Relaxed structures: P63/mmc Cd(0001) on Fm-3m HfO2(111)

4 cells of Cd(0001) on 3 of HfO2(111), with [2-1-10] along [1-21]; the film is strained by +3.5% and +3.5% in the plane and −7.5% along its normal. The learned potential PET-MAD placed the film on the substrate, for up to three pairs of terminations. DFT then relaxed up to 6 Å on each side of the interface, with the rest of the substrate held and the rest of the film rigid, and the same atoms of each slab alone.

The interface (Cd20Hf21O42), relaxed in r2SCAN+rVV10:
83
Lattice="0 6.1702 0 -5.3435 -3.0851 0 0 0 46.08" pbc="T T F"
O -5.342 -1.029 6.868
O -3.56 2.056 6.868
O -1.779 5.141 6.868
Hf -3.565 -0.006 7.667
Hf -1.784 3.079 7.667
Hf -0.003 6.164 7.667
O -5.343 1.027 8.399
O -1.78 1.027 8.399
O -3.561 4.112 8.399
O -3.562 -0.002 9.8
O -1.781 3.083 9.8
O 0 6.168 9.8
Hf -3.568 -2.059 10.542
Hf -1.787 1.026 10.542
Hf -0.006 4.111 10.542
O -3.563 2.055 11.27
O 0 2.055 11.27
O -1.782 5.14 11.27
O -3.562 -2.057 12.738
O -1.781 1.028 12.738
O 0 4.114 12.738
Hf -1.781 -1.028 13.465
Hf -3.562 2.057 13.465
Hf 0 2.057 13.465
O -3.562 0 14.192
O 0 0 14.192
O -1.781 3.085 14.192
O -1.781 -1.028 15.646
O -3.562 2.057 15.646
O 0 2.057 15.646
Hf -3.562 0 16.374
Hf 0 0 16.374
Hf -1.781 3.085 16.374
O -3.562 -2.057 17.101
O -1.781 1.028 17.101
O 0 4.114 17.101
O -3.562 0 18.555
O 0 0 18.555
O -1.781 3.085 18.555
Hf -3.562 -2.057 19.282
Hf -1.781 1.028 19.282
Hf 0 4.114 19.282
O -1.781 -1.028 20.009
O -3.562 2.057 20.009
O 0 2.057 20.009
O -3.562 -2.057 21.477
O -1.781 1.028 21.487
O 0 4.113 21.476
Hf -3.562 2.056 22.21
Hf 0 2.056 22.21
Hf -1.781 5.141 22.209
O -3.574 -0.007 22.949
O -1.781 3.097 22.947
O -5.332 3.078 22.952
O -1.783 -1.01 24.353
O -3.54 2.045 24.354
O -0.019 2.047 24.354
Hf -3.574 -0.008 25.084
Hf -5.332 3.078 25.087
Hf -1.781 3.099 25.083
O -3.564 -2.058 25.836
O -5.342 1.03 25.835
O -1.777 1.022 25.9
Cd -1.751 0.96 28.489
Cd -4.41 -0.573 28.829
Cd -4.435 2.505 28.841
Cd -1.746 4.032 28.832
Cd -5.334 -2.139 31.445
Cd -2.641 2.463 31.442
Cd -2.635 -0.596 31.453
Cd -5.316 0.944 31.466
Cd -4.41 -0.58 34.086
Cd -1.738 0.962 34.086
Cd -4.41 2.505 34.086
Cd -1.738 4.047 34.086
Cd -5.303 -2.121 36.622
Cd -2.631 -0.579 36.622
Cd -5.303 0.964 36.622
Cd -2.631 2.506 36.622
Cd -4.41 -0.579 39.271
Cd -1.738 0.963 39.271
Cd -4.41 2.506 39.271
Cd -1.738 4.048 39.271

The strained slab of P63/mmc Cd(0001) alone (Cd20), relaxed in r2SCAN+rVV10:
20
Lattice="0 6.1702 0 -5.3435 -3.0851 0 0 0 24" pbc="T T F"
Cd -4.409 -0.613 6.711
Cd -1.737 0.93 6.711
Cd -4.409 2.472 6.711
Cd -1.737 4.015 6.711
Cd -5.31 -2.17 9.383
Cd -2.638 -0.628 9.383
Cd -5.31 0.915 9.383
Cd -2.638 2.457 9.383
Cd -4.409 -0.613 11.999
Cd -1.737 0.929 11.999
Cd -4.409 2.472 11.999
Cd -1.737 4.014 11.999
Cd -5.302 -2.154 14.535
Cd -2.63 -0.612 14.535
Cd -5.302 0.931 14.535
Cd -2.63 2.474 14.535
Cd -4.408 -0.612 17.184
Cd -1.736 0.93 17.184
Cd -4.408 2.473 17.184
Cd -1.736 4.015 17.184
